Relaxed structures from a DFT study of the etch step (*O)2SiCl2 + HF(g) → (*O)SiCl2F + *OH (HF breaking the Si-O back bond) on α-quartz SiO2(0001) with 9.7 geminal silanols per nm²

They can include metastable forms, forms that only their symmetry keeps from distorting, and reference structures, such as a clean host or a free molecule. Many lattices were held, and may come from another functional. Learned potentials proposed many of the starting structures, and made any amorphous part.

A slab (2 Cl, 1 F, 27 H, 82 O and 35 Si atoms), relaxed in r2SCAN+rVV10 with the first 56 atoms held:
147
Lattice="12.8783 0 0 -6.4392 11.153 0 0 0 25" pbc="T T F"
O 4.898 0.035 6
H 0.004 0.703 6.009
O 0.299 1.628 6
H 8.283 2.296 6.009
O 8.578 3.221 6
H 3.683 3.89 6.009
O 3.978 4.815 6
H -0.916 5.483 6.009
O -0.621 6.408 6
H 7.363 7.076 6.009
O 7.658 8.001 6
H 2.764 8.669 6.009
O 3.058 9.595 6
H -1.836 10.263 6.009
H 6.634 0.006 6.192
H 2.035 1.599 6.192
H 10.314 3.192 6.192
H 5.714 4.786 6.192
H 1.115 6.379 6.192
H -3.484 7.972 6.192
H 4.794 9.565 6.192
O 7.541 0.274 6.441
O 2.942 1.867 6.441
O -1.658 3.46 6.441
O 6.621 5.053 6.441
O 2.022 6.647 6.441
O -2.578 8.24 6.441
O 5.701 9.833 6.441
Si 4.106 0.968 7.098
Si -0.493 2.562 7.098
Si 7.786 4.155 7.098
Si 3.187 5.748 7.098
Si -1.413 7.341 7.098
Si 6.866 8.935 7.098
Si 2.267 10.528 7.098
O 9.677 0.513 7.697
O 5.077 2.107 7.697
O 0.478 3.7 7.697
O 8.757 5.293 7.697
O 4.157 6.887 7.697
O -0.442 8.48 7.697
O -5.042 10.073 7.697
O -0.869 1.538 8.291
O 7.41 3.131 8.291
O 2.81 4.724 8.291
O -1.789 6.317 8.291
O 6.49 7.911 8.291
O 1.891 9.504 8.291
O -2.709 11.097 8.291
Si 10.744 0.739 8.89
Si 6.144 2.333 8.89
Si 1.545 3.926 8.89
Si -3.054 5.519 8.89
Si 5.225 7.113 8.89
Si 0.625 8.706 8.89
Si -3.974 10.299 8.89
O 6.71 0.916 9.419
O 2.031 2.52 9.522
O 10.279 4.11 9.515
O 5.676 5.678 9.469
O 1.064 7.28 9.492
O -3.482 8.891 9.495
O 4.826 10.493 9.51
O 10.031 1.57 10.073
O 5.461 3.14 10.105
O 0.821 4.753 10.075
O 9.149 6.394 10.1
O 4.568 7.958 10.1
O -0.077 9.538 10.075
O -4.659 11.129 10.097
Si -0.107 11.053 10.611
Si 1.714 1.467 10.711
Si 9.974 3.051 10.704
Si 5.385 4.647 10.679
Si 0.767 6.238 10.69
Si -3.749 7.886 10.729
Si 4.52 9.452 10.711
O 4.836 0.225 11.103
O 0.232 1.661 11.322
O 8.498 3.247 11.334
O 3.904 4.822 11.302
O 3.032 9.692 11.296
O -0.672 6.436 11.402
O 7.739 8.223 11.482
O 7.376 0.066 11.831
O -1.776 3.253 11.844
O 6.513 4.903 11.806
O 1.903 6.46 11.813
O 2.801 1.638 11.904
O -2.598 8.133 11.852
O 5.615 9.645 11.897
Si 4.174 0.939 12.392
Si 3.199 5.743 12.432
Si 2.294 10.584 12.426
Si -0.477 2.542 12.483
Si 7.801 4.184 12.46
Si -1.366 7.346 12.545
Si 6.855 8.927 12.639
O 9.712 0.61 12.913
O 4.256 6.828 12.94
O 5.163 2.029 13.039
O 0.605 3.617 13.002
O 8.909 5.245 12.95
O -0.316 8.436 13.104
H -2.605 10.061 13.156
O -2.487 10.947 13.523
O -5.165 9.97 13.578
O 2.772 4.904 13.743
O 1.948 9.662 13.71
O -0.896 1.634 13.751
O 7.323 3.353 13.756
O -1.892 6.515 13.821
O 6.418 7.861 13.752
Si 10.671 0.801 14.215
Si 6.135 2.393 14.286
Si 1.518 4.039 14.268
Si -3.047 5.461 14.277
Si 5.133 7.052 14.289
Si 0.716 8.802 14.297
O -2.123 4.216 14.769
O 4.826 10.585 14.788
O 6.983 1.189 14.952
O 2.293 2.84 15.037
O 5.838 5.777 14.973
O 1.42 7.529 15.001
H 10.339 3.394 15.111
H 4.367 9.773 15.065
H 6.644 0.296 15.179
H -0.374 4.748 15.186
H 5.432 4.923 15.224
O 0.583 4.96 15.241
H 0.985 6.663 15.168
Si -4.803 9.949 15.154
H 8.876 1.577 15.292
O 9.843 1.717 15.288
H 1.865 2.019 15.305
H 4.235 3.03 15.298
H 7.924 6.005 15.327
H 3.248 7.738 15.264
O 4.206 7.933 15.303
O 5.195 3.198 15.358
H -1.021 9.691 15.41
O -0.057 9.775 15.365
O 8.879 5.947 15.483
Cl -3.101 8.901 15.548
F 1.87 0.302 15.592
Cl 6.808 9.202 16.525

A slab (2 Cl, 1 F, 27 H, 82 O and 35 Si atoms), relaxed in r2SCAN+rVV10 with the first 56 atoms held:
147
Lattice="12.8783 0 0 -6.4392 11.153 0 0 0 25" pbc="T T F"
O 4.898 0.035 6
H 0.004 0.703 6.009
O 0.299 1.628 6
H 8.283 2.296 6.009
O 8.578 3.221 6
H 3.683 3.89 6.009
O 3.978 4.815 6
H -0.916 5.483 6.009
O -0.621 6.408 6
H 7.363 7.076 6.009
O 7.658 8.001 6
H 2.764 8.669 6.009
O 3.058 9.595 6
H -1.836 10.263 6.009
H 6.634 0.006 6.192
H 2.035 1.599 6.192
H 10.314 3.192 6.192
H 5.714 4.786 6.192
H 1.115 6.379 6.192
H -3.484 7.972 6.192
H 4.794 9.565 6.192
O 7.541 0.274 6.441
O 2.942 1.867 6.441
O -1.658 3.46 6.441
O 6.621 5.053 6.441
O 2.022 6.647 6.441
O -2.578 8.24 6.441
O 5.701 9.833 6.441
Si 4.106 0.968 7.098
Si -0.493 2.562 7.098
Si 7.786 4.155 7.098
Si 3.187 5.748 7.098
Si -1.413 7.341 7.098
Si 6.866 8.935 7.098
Si 2.267 10.528 7.098
O 9.677 0.513 7.697
O 5.077 2.107 7.697
O 0.478 3.7 7.697
O 8.757 5.293 7.697
O 4.157 6.887 7.697
O -0.442 8.48 7.697
O -5.042 10.073 7.697
O -0.869 1.538 8.291
O 7.41 3.131 8.291
O 2.81 4.724 8.291
O -1.789 6.317 8.291
O 6.49 7.911 8.291
O 1.891 9.504 8.291
O -2.709 11.097 8.291
Si 10.744 0.739 8.89
Si 6.144 2.333 8.89
Si 1.545 3.926 8.89
Si -3.054 5.519 8.89
Si 5.225 7.113 8.89
Si 0.625 8.706 8.89
Si -3.974 10.299 8.89
O 6.589 0.905 9.488
O 2.042 2.516 9.496
O 10.319 4.098 9.467
O 5.692 5.689 9.48
O 1.1 7.293 9.499
O -3.494 8.885 9.495
O 4.806 10.474 9.467
O 10.032 1.557 10.075
O 5.466 3.162 10.1
O 0.862 4.764 10.09
O 9.146 6.365 10.095
O 4.55 7.946 10.097
O -0.078 9.539 10.091
O -4.636 11.14 10.103
Si 1.751 1.483 10.704
Si 9.985 3.056 10.657
Si 5.413 4.659 10.694
Si 0.825 6.253 10.707
Si -3.758 7.857 10.717
Si 4.512 9.449 10.68
Si -0.127 11.03 10.704
O 8.501 3.29 11.236
O 0.277 1.697 11.329
O 3.046 9.684 11.311
O 4.876 0.104 11.421
O 3.95 4.846 11.354
O -0.62 6.458 11.394
O 7.684 8.109 11.415
O 7.45 0.108 11.824
O -1.793 3.245 11.82
O 6.539 4.909 11.827
O 1.966 6.479 11.834
O -2.61 8.083 11.836
O 5.636 9.687 11.816
O 2.865 1.711 11.866
Si 7.862 4.198 12.412
Si 2.344 10.606 12.439
Si 4.166 1.035 12.541
Si -0.473 2.585 12.455
Si 3.259 5.771 12.486
Si -1.344 7.358 12.528
Si 6.911 9.004 12.521
O 9.802 0.596 12.93
O 0.546 3.746 12.926
O 8.974 5.256 12.9
O 4.336 6.833 13.02
O 5.215 2.103 13.128
O -0.291 8.45 13.088
O -4.95 10.143 13.087
O -0.83 1.679 13.748
O 7.487 3.299 13.69
O 1.956 9.712 13.73
O 3.677 0.173 13.841
O 2.777 4.897 13.77
O -1.821 6.484 13.796
O 6.468 8.136 13.795
Si 10.763 0.8 14.229
Si 1.426 4.147 14.212
Si -2.989 5.439 14.237
Si 6.28 2.437 14.319
Si 5.267 7.184 14.309
Si 0.735 8.821 14.287
Si -3.988 10.419 14.343
O -2.067 4.189 14.723
O 4.947 10.606 14.815
O 7.032 1.165 14.969
O 1.942 2.813 15.01
O 6.074 5.951 14.96
O 1.47 7.568 14.993
H 1.315 2.081 15.131
H 10.395 3.381 15.097
H 4.505 9.785 15.1
H 6.647 0.286 15.175
H -0.415 4.872 15.177
O 0.541 5.1 15.19
H 5.723 5.067 15.212
H 1.015 6.712 15.168
Cl -3.202 8.757 15.189
H 8.967 1.547 15.33
O 9.93 1.705 15.31
H 8 6.036 15.302
H 3.364 7.801 15.319
O 5.575 3.404 15.417
O 4.317 8.008 15.353
O -0.075 9.772 15.353
O 8.949 5.888 15.463
H -0.997 9.535 15.522
Cl 1.403 0.061 15.895
H 4.901 3.059 16.042
H 2.915 2.689 16.182
F 3.585 2.578 16.874

A slab (2 Cl, 1 F, 27 H, 82 O and 35 Si atoms), relaxed in r2SCAN+rVV10 with the first 56 atoms held:
147
Lattice="12.8783 0 0 -6.4392 11.153 0 0 0 25" pbc="T T F"
O 4.898 0.035 6
H 0.004 0.703 6.009
O 0.299 1.628 6
H 8.283 2.296 6.009
O 8.578 3.221 6
H 3.683 3.89 6.009
O 3.978 4.815 6
H -0.916 5.483 6.009
O -0.621 6.408 6
H 7.363 7.076 6.009
O 7.658 8.001 6
H 2.764 8.669 6.009
O 3.058 9.595 6
H -1.836 10.263 6.009
H 6.634 0.006 6.192
H 2.035 1.599 6.192
H 10.314 3.192 6.192
H 5.714 4.786 6.192
H 1.115 6.379 6.192
H -3.484 7.972 6.192
H 4.794 9.565 6.192
O 7.541 0.274 6.441
O 2.942 1.867 6.441
O -1.658 3.46 6.441
O 6.621 5.053 6.441
O 2.022 6.647 6.441
O -2.578 8.24 6.441
O 5.701 9.833 6.441
Si 4.106 0.968 7.098
Si -0.493 2.562 7.098
Si 7.786 4.155 7.098
Si 3.187 5.748 7.098
Si -1.413 7.341 7.098
Si 6.866 8.935 7.098
Si 2.267 10.528 7.098
O 9.677 0.513 7.697
O 5.077 2.107 7.697
O 0.478 3.7 7.697
O 8.757 5.293 7.697
O 4.157 6.887 7.697
O -0.442 8.48 7.697
O -5.042 10.073 7.697
O -0.869 1.538 8.291
O 7.41 3.131 8.291
O 2.81 4.724 8.291
O -1.789 6.317 8.291
O 6.49 7.911 8.291
O 1.891 9.504 8.291
O -2.709 11.097 8.291
Si 10.744 0.739 8.89
Si 6.144 2.333 8.89
Si 1.545 3.926 8.89
Si -3.054 5.519 8.89
Si 5.225 7.113 8.89
Si 0.625 8.706 8.89
Si -3.974 10.299 8.89
O 6.576 0.902 9.498
O 2.042 2.515 9.495
O 10.32 4.107 9.487
O 5.708 5.689 9.464
O 1.09 7.282 9.474
O -3.493 8.887 9.502
O 4.792 10.464 9.454
O 10.069 1.568 10.093
O 5.476 3.165 10.103
O 0.865 4.763 10.098
O 9.139 6.365 10.092
O 4.533 7.939 10.091
O -0.078 9.528 10.094
O -4.638 11.139 10.1
Si 1.751 1.48 10.701
Si 10.041 3.064 10.694
Si 5.44 4.668 10.685
Si 0.831 6.261 10.699
Si -3.765 7.854 10.718
Si 4.484 9.444 10.666
Si -0.138 11.017 10.706
O 0.289 1.679 11.342
O 8.565 3.275 11.313
O 3.982 4.868 11.348
O 3.017 9.687 11.29
O 4.852 0.06 11.413
O -0.599 6.48 11.415
O 7.667 8.105 11.402
O 7.421 0.094 11.842
O -1.704 3.28 11.826
O 6.587 4.922 11.794
O 1.995 6.519 11.79
O -2.625 8.068 11.847
O 5.603 9.679 11.806
O 2.877 1.704 11.854
Si 7.888 4.221 12.437
Si 2.322 10.588 12.442
Si 4.161 1.008 12.522
Si -0.421 2.566 12.499
Si 3.287 5.825 12.451
Si -1.343 7.375 12.543
Si 6.887 9.008 12.494
O 9.769 0.583 12.934
O 8.996 5.278 12.934
O 0.677 3.627 13.025
O 4.37 6.9 12.957
O -4.979 10.174 13.02
O 5.241 2.031 13.123
O -0.327 8.497 13.111
O -0.854 1.64 13.744
O 7.443 3.373 13.73
O 1.956 9.672 13.722
O 3.639 0.161 13.846
O 2.821 4.994 13.753
O -1.791 6.499 13.822
O 6.473 8.174 13.804
Si 10.73 0.793 14.233
Si 6.255 2.468 14.324
Si 1.599 4.082 14.276
Si -2.945 5.439 14.261
Si 5.267 7.207 14.282
Si 0.724 8.812 14.307
Si -4.078 10.422 14.317
O -2.024 4.18 14.719
O 4.887 10.595 14.841
O 6.067 5.956 14.912
O 7.092 1.254 14.99
O 2.427 2.899 15.026
O 1.426 7.517 14.974
H 10.432 3.369 15.084
H 4.434 9.775 15.107
H -0.314 4.723 15.192
H 5.672 5.093 15.164
H 0.995 6.652 15.15
Cl -3.329 8.766 15.184
H 6.691 0.436 15.34
H 4.27 0.55 15.323
H 8.943 1.594 15.313
O 9.912 1.727 15.3
O 5.386 3.401 15.345
O 0.64 4.941 15.28
H 8.058 6.036 15.334
H 3.347 7.757 15.298
O 4.295 7.985 15.339
O 0.006 9.788 15.407
H 1.953 2.207 15.507
H 4.449 3.165 15.457
O 9 5.868 15.503
Cl 1.316 0.164 15.81
H -0.817 9.513 15.826
F 4.569 0.732 16.201

A slab (2 Cl, 1 F, 27 H, 82 O and 35 Si atoms), relaxed in r2SCAN+rVV10 with the first 56 atoms held:
147
Lattice="12.8783 0 0 -6.4392 11.153 0 0 0 25" pbc="T T F"
O 4.898 0.035 6
H 0.004 0.703 6.009
O 0.299 1.628 6
H 8.283 2.296 6.009
O 8.578 3.221 6
H 3.683 3.89 6.009
O 3.978 4.815 6
H -0.916 5.483 6.009
O -0.621 6.408 6
H 7.363 7.076 6.009
O 7.658 8.001 6
H 2.764 8.669 6.009
O 3.058 9.595 6
H -1.836 10.263 6.009
H 6.634 0.006 6.192
H 2.035 1.599 6.192
H 10.314 3.192 6.192
H 5.714 4.786 6.192
H 1.115 6.379 6.192
H -3.484 7.972 6.192
H 4.794 9.565 6.192
O 7.541 0.274 6.441
O 2.942 1.867 6.441
O -1.658 3.46 6.441
O 6.621 5.053 6.441
O 2.022 6.647 6.441
O -2.578 8.24 6.441
O 5.701 9.833 6.441
Si 4.106 0.968 7.098
Si -0.493 2.562 7.098
Si 7.786 4.155 7.098
Si 3.187 5.748 7.098
Si -1.413 7.341 7.098
Si 6.866 8.935 7.098
Si 2.267 10.528 7.098
O 9.677 0.513 7.697
O 5.077 2.107 7.697
O 0.478 3.7 7.697
O 8.757 5.293 7.697
O 4.157 6.887 7.697
O -0.442 8.48 7.697
O -5.042 10.073 7.697
O -0.869 1.538 8.291
O 7.41 3.131 8.291
O 2.81 4.724 8.291
O -1.789 6.317 8.291
O 6.49 7.911 8.291
O 1.891 9.504 8.291
O -2.709 11.097 8.291
Si 10.744 0.739 8.89
Si 6.144 2.333 8.89
Si 1.545 3.926 8.89
Si -3.054 5.519 8.89
Si 5.225 7.113 8.89
Si 0.625 8.706 8.89
Si -3.974 10.299 8.89
O 6.597 0.905 9.491
O 2.032 2.508 9.48
O 10.295 4.106 9.504
O 5.709 5.689 9.464
O 1.084 7.275 9.463
O -3.493 8.889 9.504
O 4.805 10.474 9.472
O 10.062 1.569 10.091
O 5.47 3.166 10.098
O 0.867 4.758 10.101
O 9.14 6.37 10.092
O 4.55 7.946 10.096
O -0.069 9.525 10.096
O -4.649 11.133 10.097
Si 1.739 1.478 10.689
Si 10.025 3.059 10.709
Si 5.44 4.667 10.684
Si 0.822 6.259 10.689
Si -3.762 7.858 10.722
Si 4.51 9.448 10.685
Si -0.129 11.019 10.695
O 0.279 1.681 11.335
O 3.981 4.88 11.345
O 3.039 9.684 11.304
O 4.848 0.062 11.362
O 8.558 3.25 11.363
O -0.608 6.469 11.406
O 7.684 8.113 11.427
O 7.426 0.084 11.839
O 2.868 1.71 11.831
O -1.711 3.281 11.833
O 6.585 4.918 11.795
O 1.985 6.532 11.778
O -2.617 8.071 11.847
O 5.628 9.676 11.832
Si 3.281 5.848 12.434
Si 2.328 10.583 12.445
Si 4.161 1.008 12.477
Si -0.423 2.569 12.495
Si 7.866 4.208 12.469
Si -1.342 7.367 12.538
Si 6.914 9.009 12.535
O 9.773 0.581 12.942
O 4.354 6.933 12.94
O 5.252 2.077 12.992
O 0.676 3.635 13.016
O 8.976 5.261 12.972
O -0.314 8.479 13.102
O -4.955 10.156 13.096
O -0.851 1.651 13.748
O 2.816 5.028 13.745
O 1.959 9.67 13.728
O 3.698 0.173 13.797
O 7.376 3.393 13.776
O -1.791 6.49 13.815
O 6.481 8.137 13.82
Si 10.739 0.796 14.236
Si 6.209 2.399 14.263
Si 1.601 4.099 14.258
Si -2.944 5.442 14.279
Si 5.241 7.208 14.275
Si 0.719 8.814 14.304
Si -3.985 10.467 14.339
O -2.025 4.185 14.746
O 4.907 10.602 14.847
O 7.046 1.187 14.92
O 6 5.913 14.892
O 2.472 2.927 14.979
O 1.428 7.532 14.991
H 10.431 3.371 15.104
H 4.442 9.795 15.125
H 6.668 0.327 15.211
H 4.271 3.12 15.162
H -0.307 4.714 15.205
H 0.995 6.672 15.176
Cl -3.247 8.811 15.235
H 8.94 1.583 15.3
O 9.906 1.723 15.3
O 0.647 4.935 15.284
H 5.55 5.138 15.255
H 3.327 7.768 15.296
O 4.281 7.975 15.346
H 2.049 2.176 15.426
O 5.229 3.105 15.392
H 8.081 6.078 15.352
O -0.022 9.794 15.387
O 9.016 5.893 15.526
H -0.929 9.604 15.658
Cl 1.41 0.226 15.831
H 4.931 1.766 16.512
F 4.649 0.916 16.806

A slab (2 Cl, 1 F, 27 H, 82 O and 35 Si atoms), relaxed in r2SCAN+rVV10 with the first 56 atoms held:
147
Lattice="12.8783 0 0 -6.4392 11.153 0 0 0 25" pbc="T T F"
O 4.898 0.035 6
H 0.004 0.703 6.009
O 0.299 1.628 6
H 8.283 2.296 6.009
O 8.578 3.221 6
H 3.683 3.89 6.009
O 3.978 4.815 6
H -0.916 5.483 6.009
O -0.621 6.408 6
H 7.363 7.076 6.009
O 7.658 8.001 6
H 2.764 8.669 6.009
O 3.058 9.595 6
H -1.836 10.263 6.009
H 6.634 0.006 6.192
H 2.035 1.599 6.192
H 10.314 3.192 6.192
H 5.714 4.786 6.192
H 1.115 6.379 6.192
H -3.484 7.972 6.192
H 4.794 9.565 6.192
O 7.541 0.274 6.441
O 2.942 1.867 6.441
O -1.658 3.46 6.441
O 6.621 5.053 6.441
O 2.022 6.647 6.441
O -2.578 8.24 6.441
O 5.701 9.833 6.441
Si 4.106 0.968 7.098
Si -0.493 2.562 7.098
Si 7.786 4.155 7.098
Si 3.187 5.748 7.098
Si -1.413 7.341 7.098
Si 6.866 8.935 7.098
Si 2.267 10.528 7.098
O 9.677 0.513 7.697
O 5.077 2.107 7.697
O 0.478 3.7 7.697
O 8.757 5.293 7.697
O 4.157 6.887 7.697
O -0.442 8.48 7.697
O -5.042 10.073 7.697
O -0.869 1.538 8.291
O 7.41 3.131 8.291
O 2.81 4.724 8.291
O -1.789 6.317 8.291
O 6.49 7.911 8.291
O 1.891 9.504 8.291
O -2.709 11.097 8.291
Si 10.744 0.739 8.89
Si 6.144 2.333 8.89
Si 1.545 3.926 8.89
Si -3.054 5.519 8.89
Si 5.225 7.113 8.89
Si 0.625 8.706 8.89
Si -3.974 10.299 8.89
O 6.589 0.906 9.497
O 2.049 2.527 9.521
O 10.306 4.107 9.496
O 5.715 5.695 9.472
O 1.089 7.284 9.48
O -3.475 8.891 9.488
O 4.799 10.466 9.46
O 10.062 1.569 10.091
O 5.474 3.167 10.099
O 0.861 4.769 10.095
O 9.144 6.381 10.093
O 4.491 7.928 10.067
O -0.068 9.532 10.097
O -4.653 11.143 10.083
Si 4.439 9.429 10.646
Si 1.748 1.47 10.712
Si 10.018 3.062 10.697
Si 5.438 4.666 10.685
Si 0.836 6.263 10.705
Si -3.748 7.877 10.718
Si -0.143 11.023 10.703
O 2.955 9.704 11.217
O 0.272 1.694 11.324
O 8.547 3.264 11.328
O 3.979 4.865 11.346
O 4.838 0.059 11.379
O -0.583 6.48 11.443
O 7.704 8.184 11.415
O -1.735 3.28 11.84
O 6.576 4.921 11.803
O 2.002 6.519 11.797
O -2.594 8.09 11.832
O 5.496 9.593 11.841
O 7.4 0.107 11.863
O 2.846 1.659 11.898
Si 2.318 10.589 12.409
Si 4.15 0.96 12.53
Si -0.431 2.582 12.477
Si 7.869 4.212 12.451
Si 3.293 5.82 12.454
Si -1.331 7.398 12.55
Si 6.872 9.059 12.494
O 9.799 0.557 12.908
O 8.976 5.27 12.949
O -5.134 10.344 12.949
O 0.652 3.658 13.003
O 4.375 6.886 12.974
O 5.213 2.049 13.067
O -0.302 8.503 13.135
H -5.641 10.956 13.5
O -0.834 1.646 13.736
O 7.409 3.368 13.745
O 2.82 4.974 13.75
O 1.998 9.659 13.691
O 3.752 0.053 13.824
O -1.816 6.541 13.828
O 6.516 8.164 13.793
Si 10.736 0.803 14.215
Si 6.199 2.456 14.293
Si 1.569 4.099 14.258
Si -2.979 5.498 14.271
Si 5.3 7.22 14.271
Si 0.783 8.8 14.302
O -2.067 4.243 14.768
O 6.066 5.957 14.929
O 4.935 10.645 14.871
O 7.016 1.244 14.988
O 2.346 2.894 15.035
O 1.472 7.503 14.975
H 10.392 3.416 15.092
H 1.031 6.638 15.131
H 4.518 9.79 15.092
H -0.342 4.77 15.172
H 5.652 5.101 15.164
H 6.657 0.382 15.275
H 8.922 1.605 15.257
O 9.889 1.743 15.253
H 4.352 3.187 15.341
O 5.309 3.36 15.328
O 0.617 4.971 15.258
H 8.009 6.101 15.312
H 3.399 7.795 15.302
O 4.344 8.034 15.323
Si -3.098 10.822 15.307
O 0.121 9.781 15.442
O 8.963 6.012 15.478
H 1.827 2.272 15.562
Cl -2.919 8.853 15.666
Cl 1.454 0.133 15.925
H -0.524 9.387 16.039
F 4.309 0.456 16.287

A slab (2 Cl, 1 F, 27 H, 82 O and 35 Si atoms), relaxed in r2SCAN+rVV10 with the first 56 atoms held:
147
Lattice="12.8783 0 0 -6.4392 11.153 0 0 0 25" pbc="T T F"
O 4.898 0.035 6
H 0.004 0.703 6.009
O 0.299 1.628 6
H 8.283 2.296 6.009
O 8.578 3.221 6
H 3.683 3.89 6.009
O 3.978 4.815 6
H -0.916 5.483 6.009
O -0.621 6.408 6
H 7.363 7.076 6.009
O 7.658 8.001 6
H 2.764 8.669 6.009
O 3.058 9.595 6
H -1.836 10.263 6.009
H 6.634 0.006 6.192
H 2.035 1.599 6.192
H 10.314 3.192 6.192
H 5.714 4.786 6.192
H 1.115 6.379 6.192
H -3.484 7.972 6.192
H 4.794 9.565 6.192
O 7.541 0.274 6.441
O 2.942 1.867 6.441
O -1.658 3.46 6.441
O 6.621 5.053 6.441
O 2.022 6.647 6.441
O -2.578 8.24 6.441
O 5.701 9.833 6.441
Si 4.106 0.968 7.098
Si -0.493 2.562 7.098
Si 7.786 4.155 7.098
Si 3.187 5.748 7.098
Si -1.413 7.341 7.098
Si 6.866 8.935 7.098
Si 2.267 10.528 7.098
O 9.677 0.513 7.697
O 5.077 2.107 7.697
O 0.478 3.7 7.697
O 8.757 5.293 7.697
O 4.157 6.887 7.697
O -0.442 8.48 7.697
O -5.042 10.073 7.697
O -0.869 1.538 8.291
O 7.41 3.131 8.291
O 2.81 4.724 8.291
O -1.789 6.317 8.291
O 6.49 7.911 8.291
O 1.891 9.504 8.291
O -2.709 11.097 8.291
Si 10.744 0.739 8.89
Si 6.144 2.333 8.89
Si 1.545 3.926 8.89
Si -3.054 5.519 8.89
Si 5.225 7.113 8.89
Si 0.625 8.706 8.89
Si -3.974 10.299 8.89
O 6.598 0.907 9.488
O 2.043 2.527 9.523
O 10.307 4.098 9.479
O 5.703 5.689 9.468
O 1.089 7.289 9.493
O -3.509 8.877 9.491
O 4.794 10.466 9.455
O 10.056 1.565 10.091
O 5.469 3.165 10.1
O 0.845 4.774 10.084
O 9.156 6.351 10.103
O 4.534 7.941 10.09
O -0.065 9.54 10.097
O -4.634 11.146 10.092
Si 1.754 1.475 10.721
Si 10.023 3.062 10.689
Si 5.43 4.666 10.688
Si 0.812 6.261 10.709
Si -3.788 7.843 10.703
Si 4.496 9.445 10.671
Si -0.107 11.032 10.704
O 0.284 1.68 11.347
O 8.556 3.28 11.329
O 3.03 9.688 11.3
O 4.886 0.089 11.408
O 3.973 4.871 11.353
O -0.623 6.507 11.42
O 7.635 8.038 11.373
O 7.463 0.126 11.83
O -1.724 3.28 11.82
O 6.572 4.917 11.803
O 1.967 6.493 11.819
O -2.652 8.124 11.836
O 5.611 9.681 11.809
O 2.875 1.68 11.882
Si 7.882 4.237 12.445
Si 2.354 10.609 12.444
Si 4.196 1.03 12.525
Si -0.425 2.591 12.481
Si 3.276 5.814 12.468
Si -1.36 7.432 12.53
Si 6.921 9.014 12.466
H -3.977 9.898 12.726
O 8.98 5.313 12.928
O -4.892 10.165 12.879
O 9.831 0.572 12.952
O 5.241 2.135 13.049
O 0.648 3.704 12.956
O 4.347 6.901 12.974
O -0.32 8.543 13.081
O 1.953 9.714 13.729
O 3.806 0.121 13.827
O -0.835 1.724 13.777
O 7.446 3.407 13.761
O 2.824 4.963 13.771
O -1.841 6.607 13.831
O 6.479 8.201 13.785
Si 1.534 4.117 14.243
Si 10.765 0.849 14.262
Si 6.221 2.507 14.293
Si -2.998 5.549 14.267
Si 5.267 7.256 14.272
Si 0.728 8.835 14.287
O -2.084 4.303 14.769
O 6.052 6.004 14.932
O 6.998 1.265 14.977
O 2.231 2.874 15.029
O 1.42 7.539 14.954
O 4.942 10.705 14.955
H 10.383 3.464 15.082
H -0.375 4.81 15.148
H 0.985 6.667 15.105
H 4.517 9.851 15.149
H 6.613 0.409 15.245
O 0.584 5.024 15.213
H 5.645 5.146 15.168
Si -3.309 10.94 15.237
H 8.935 1.65 15.283
O 9.895 1.813 15.267
O 5.338 3.422 15.326
H 7.969 6.135 15.291
H 3.357 7.838 15.28
O 4.305 8.062 15.317
F 1.642 0.294 15.385
H 1.655 2.196 15.403
H 4.392 3.218 15.387
O -0.003 9.789 15.407
O 8.926 6.064 15.458
Cl -3.291 8.957 15.566
H -0.708 9.399 15.936
Cl 4.149 0.69 16.745
